Relaxed crystal structures

LaAgSi (P-62m), relaxed in r2SCAN:
{"group": "P-62m", "cell": {"a": 7.356, "c": 4.404}, "sites": [["La", "3f", 0.4146, 0, 0], ["Ag", "3g", 0.7538, 0, 0.5], ["Si", "1a", 0, 0, 0], ["Si", "2d", "1/3", "2/3", 0.5]]}

LaAgSi (I41md), relaxed in r2SCAN:
{"group": "I4_1md", "cell": {"a": 4.323, "c": 15.312}, "sites": [["La", "4a", 0, 0, 0], ["Ag", "4a", 0, 0, 0.5849], ["Si", "4a", 0, 0, 0.4185]]}

LaAgPb (P-62m), relaxed in r2SCAN:
{"group": "P-62m", "cell": {"a": 7.841, "c": 4.668}, "sites": [["La", "3f", 0.4174, 0, 0], ["Ag", "3g", 0.7518, 0, 0.5], ["Pb", "1a", 0, 0, 0], ["Pb", "2d", "1/3", "2/3", 0.5]]}

CeAgSi (P-62m), relaxed in r2SCAN:
{"group": "P-62m", "cell": {"a": 7.209, "c": 4.378}, "sites": [["Ce", "3f", 0.4169, 0, 0], ["Ag", "3g", 0.7536, 0, 0.5], ["Si", "1a", 0, 0, 0], ["Si", "2d", "1/3", "2/3", 0.5]]}

LaAgSi (P63/mmc), relaxed in r2SCAN:
{"group": "P6_3/mmc", "cell": {"a": 4.47, "c": 8.207}, "sites": [["La", "2a", 0, 0, 0], ["Ag", "2c", "1/3", "2/3", 0.25], ["Si", "2d", "1/3", "2/3", 0.75]]}

YAgSi (Pnma), relaxed in PBEsol:
{"group": "Pnma", "cell": {"a": 7.028, "b": 4.165, "c": 7.937}, "sites": [["Y", "4c", 0.0215, 0.25, 0.6853], ["Ag", "4c", 0.1475, 0.25, 0.0604], ["Si", "4c", 0.2602, 0.25, 0.3798]]}
